Relaxed structures: Fm-3m Au(111) on Pnma Pd3B(001)

17 cells of Au(111) on 3 of Pd3B(001), with [2-31] along [010]; the film is strained by +2.3% and −1.9% in the plane and −0.3% along its normal. The learned potential PET-MAD placed the film on the substrate, for up to three pairs of terminations. DFT then relaxed up to 6 Å on each side of the interface, with the rest of the substrate held and the rest of the film rigid, and the same atoms of each slab alone.

The interface (Au85B30Pd90), relaxed in r2SCAN+rVV10:
205
Lattice="0 7.6083 0 -16.421 0 0 0 0 35.84" pbc="T T F"
Pd -13.45 1.903 6.896
Pd -7.976 1.903 6.896
Pd -2.502 1.903 6.896
Pd -11.988 4.304 6.898
Pd -6.515 4.304 6.898
Pd -1.041 4.304 6.898
Pd -11.986 7.111 6.901
Pd -6.513 7.111 6.901
Pd -1.039 7.111 6.901
B -16.013 5.708 6.972
B -10.539 5.708 6.972
B -5.065 5.708 6.972
Pd -14.674 4.311 7.529
Pd -9.2 4.311 7.529
Pd -3.727 4.311 7.529
Pd -14.672 7.102 7.527
Pd -9.199 7.102 7.527
Pd -3.725 7.102 7.527
Pd -16.201 1.903 7.693
Pd -10.727 1.903 7.693
Pd -5.253 1.903 7.693
B -13.14 5.708 8.099
B -7.666 5.708 8.099
B -2.192 5.708 8.099
B -14.351 1.9 8.716
B -8.878 1.9 8.716
B -3.404 1.9 8.716
Pd -11.19 5.704 9.208
Pd -5.717 5.704 9.208
Pd -0.243 5.704 9.208
Pd -12.732 0.547 9.317
Pd -7.258 0.547 9.317
Pd -1.785 0.547 9.317
Pd -12.731 3.254 9.316
Pd -7.258 3.254 9.316
Pd -1.784 3.254 9.316
Pd -15.455 0.536 10.025
Pd -9.982 0.536 10.025
Pd -4.508 0.536 10.025
Pd -15.456 3.266 10.025
Pd -9.982 3.266 10.025
Pd -4.509 3.266 10.025
Pd -13.911 5.704 10.09
Pd -8.437 5.704 10.09
Pd -2.964 5.704 10.09
B -11.554 1.902 10.55
B -6.08 1.902 10.55
B -0.607 1.902 10.55
B -15.817 5.707 11.189
B -10.344 5.707 11.189
B -4.87 5.707 11.189
Pd -13.476 1.902 11.63
Pd -8.002 1.902 11.63
Pd -2.529 1.902 11.63
Pd -11.932 4.346 11.715
Pd -6.458 4.346 11.715
Pd -0.985 4.346 11.715
Pd -11.932 7.066 11.715
Pd -6.458 7.066 11.715
Pd -0.985 7.066 11.715
Pd -9.184 4.347 12.424
Pd -3.717 4.344 12.43
Pd -14.662 4.351 12.431
Pd -14.654 7.066 12.432
Pd -9.189 7.068 12.428
Pd -3.711 7.064 12.422
Pd -16.218 1.905 12.518
Pd -10.745 1.896 12.517
Pd -5.277 1.905 12.518
B -7.6 5.707 12.945
B -2.119 5.705 12.941
B -13.062 5.708 12.953
B -14.289 1.883 13.59
B -8.814 1.899 13.593
B -3.351 1.908 13.588
Pd -5.68 5.704 14.041
Pd -0.209 5.697 14.045
Pd -12.717 3.25 14.15
Pd -11.152 5.702 14.054
Pd -12.72 0.527 14.207
Pd -1.772 0.532 14.172
Pd -7.246 0.552 14.172
Pd -1.78 3.248 14.156
Pd -7.245 3.272 14.202
Pd -15.453 0.541 14.811
Pd -9.984 0.541 14.828
Pd -4.495 0.542 14.795
Pd -15.436 3.253 14.82
Pd -9.967 3.263 14.793
Pd -4.535 3.257 14.826
Pd -8.375 5.717 14.919
Pd -2.934 5.684 14.92
Pd -13.875 5.697 14.953
B -11.615 1.909 15.4
B -6.125 1.88 15.427
B -0.648 1.903 15.397
B -4.89 5.647 15.97
B -15.798 5.723 15.963
B -10.281 5.831 15.966
Pd -2.38 1.875 16.623
Pd -11.866 4.349 16.593
Pd -0.931 4.275 16.626
Pd -6.379 7.052 16.613
Pd -7.844 1.937 16.661
Pd -13.328 1.954 16.666
Pd -0.877 7.066 16.65
Pd -6.442 4.323 16.782
Pd -11.793 7.138 16.753
B -13.207 5.718 17.132
B -2.261 5.667 17.149
Pd -5.091 1.845 17.216
Pd -16.061 1.894 17.206
Pd -10.589 1.979 17.189
Pd -3.738 4.267 17.18
Pd -14.73 4.351 17.24
Pd -9.219 4.388 17.163
Pd -3.688 7.082 17.151
Pd -14.616 7.161 17.207
Pd -9.08 7.174 17.213
B -7.649 5.733 17.671
Au -1.445 0.599 19.164
Au -12.114 1.124 19.284
Au -11.011 3.841 19.308
Au -13.008 6.029 19.323
Au -7.162 7.198 19.337
Au -9.041 1.71 19.378
Au -3.288 2.712 19.368
Au -0.419 3.287 19.368
Au -5.231 4.978 19.414
Au -2.36 5.496 19.365
Au -15.975 5.907 19.359
Au -14.983 0.886 19.542
Au -6.28 2.321 19.514
Au -13.827 3.352 19.512
Au -10.238 6.604 19.539
Au -4.39 0.151 19.581
Au -8.077 4.489 19.566
Au -1.756 2.082 21.733
Au -14.352 5.183 21.741
Au -13.348 0.212 21.768
Au -10.481 0.715 21.765
Au -7.57 1.176 21.797
Au -15.319 2.522 21.821
Au -12.36 2.88 21.807
Au -9.507 3.396 21.765
Au -3.664 4.356 21.76
Au -0.812 4.773 21.766
Au -11.478 5.566 21.794
Au -8.55 6.128 21.815
Au -5.646 6.57 21.809
Au -2.711 7.032 21.766
Au -16.297 7.441 21.791
Au -4.649 1.696 21.852
Au -6.579 3.893 21.854
Au -8.894 0.143 24.135
Au -5.996 0.591 24.135
Au -3.098 1.038 24.135
Au -0.2 1.486 24.135
Au -13.723 1.933 24.135
Au -10.826 2.381 24.135
Au -7.928 2.828 24.135
Au -5.03 3.276 24.135
Au -2.132 3.724 24.135
Au -15.655 4.171 24.135
Au -12.757 4.619 24.135
Au -9.86 5.066 24.135
Au -6.962 5.514 24.135
Au -4.064 5.961 24.135
Au -1.166 6.409 24.135
Au -14.689 6.856 24.135
Au -11.792 7.304 24.135
Au -1.498 0.439 26.497
Au -15.021 0.887 26.497
Au -12.123 1.334 26.497
Au -9.226 1.782 26.497
Au -6.328 2.229 26.497
Au -3.43 2.677 26.497
Au -0.532 3.124 26.497
Au -14.055 3.572 26.497
Au -11.158 4.019 26.497
Au -8.26 4.467 26.497
Au -5.362 4.914 26.497
Au -2.464 5.362 26.497
Au -15.987 5.809 26.497
Au -13.089 6.257 26.497
Au -10.191 6.705 26.497
Au -7.294 7.152 26.497
Au -4.396 7.6 26.497
Au -13.421 0.291 28.915
Au -10.523 0.739 28.915
Au -7.625 1.187 28.915
Au -4.727 1.634 28.915
Au -1.829 2.082 28.915
Au -15.352 2.529 28.915
Au -12.455 2.977 28.915
Au -9.557 3.424 28.915
Au -6.659 3.872 28.915
Au -3.761 4.319 28.915
Au -0.863 4.767 28.915
Au -14.386 5.214 28.915
Au -11.489 5.662 28.915
Au -8.591 6.11 28.915
Au -5.693 6.557 28.915
Au -2.795 7.005 28.915
Au -16.318 7.452 28.915

The strained slab of Fm-3m Au(111) alone (Au85), relaxed in r2SCAN+rVV10:
85
Lattice="0 7.6083 0 -16.421 0 0 0 0 23.04" pbc="T T F"
Au -1.391 0.423 6.813
Au -14.914 0.871 6.813
Au -12.016 1.317 6.813
Au -9.118 1.764 6.813
Au -6.221 2.213 6.813
Au -3.323 2.66 6.813
Au -0.425 3.108 6.813
Au -13.948 3.555 6.813
Au -11.05 4.002 6.813
Au -8.153 4.45 6.813
Au -5.255 4.898 6.812
Au -2.357 5.346 6.813
Au -15.88 5.794 6.813
Au -12.982 6.241 6.814
Au -10.084 6.687 6.813
Au -7.186 7.135 6.813
Au -4.288 7.583 6.813
Au -13.352 0.288 9.192
Au -10.454 0.735 9.192
Au -7.556 1.183 9.192
Au -4.659 1.63 9.192
Au -1.761 2.078 9.192
Au -15.284 2.525 9.192
Au -12.386 2.973 9.192
Au -9.488 3.42 9.192
Au -6.59 3.868 9.192
Au -3.693 4.316 9.192
Au -0.795 4.763 9.192
Au -14.318 5.21 9.192
Au -11.42 5.658 9.192
Au -8.522 6.106 9.192
Au -5.624 6.553 9.192
Au -2.726 7.001 9.192
Au -16.25 7.448 9.192
Au -8.892 0.143 11.528
Au -5.994 0.591 11.528
Au -3.097 1.038 11.528
Au -0.199 1.486 11.528
Au -13.722 1.933 11.528
Au -10.824 2.381 11.528
Au -7.926 2.828 11.528
Au -5.029 3.276 11.528
Au -2.131 3.723 11.528
Au -15.654 4.171 11.528
Au -12.756 4.618 11.528
Au -9.858 5.066 11.528
Au -6.96 5.514 11.528
Au -4.062 5.961 11.528
Au -1.165 6.409 11.528
Au -14.688 6.856 11.528
Au -11.79 7.304 11.528
Au -1.497 0.439 13.889
Au -15.02 0.886 13.889
Au -12.122 1.334 13.889
Au -9.224 1.781 13.889
Au -6.326 2.229 13.889
Au -3.428 2.677 13.889
Au -0.531 3.124 13.889
Au -14.054 3.572 13.889
Au -11.156 4.019 13.889
Au -8.258 4.467 13.889
Au -5.36 4.914 13.889
Au -2.462 5.362 13.889
Au -15.986 5.809 13.889
Au -13.088 6.257 13.889
Au -10.19 6.704 13.889
Au -7.292 7.152 13.889
Au -4.394 7.6 13.889
Au -13.419 0.291 16.308
Au -10.521 0.739 16.308
Au -7.623 1.186 16.308
Au -4.726 1.634 16.308
Au -1.828 2.081 16.308
Au -15.351 2.529 16.308
Au -12.453 2.977 16.308
Au -9.555 3.424 16.308
Au -6.657 3.872 16.308
Au -3.76 4.319 16.308
Au -0.862 4.767 16.308
Au -14.385 5.214 16.308
Au -11.487 5.662 16.308
Au -8.589 6.109 16.308
Au -5.691 6.557 16.308
Au -2.794 7.004 16.308
Au -16.317 7.452 16.308
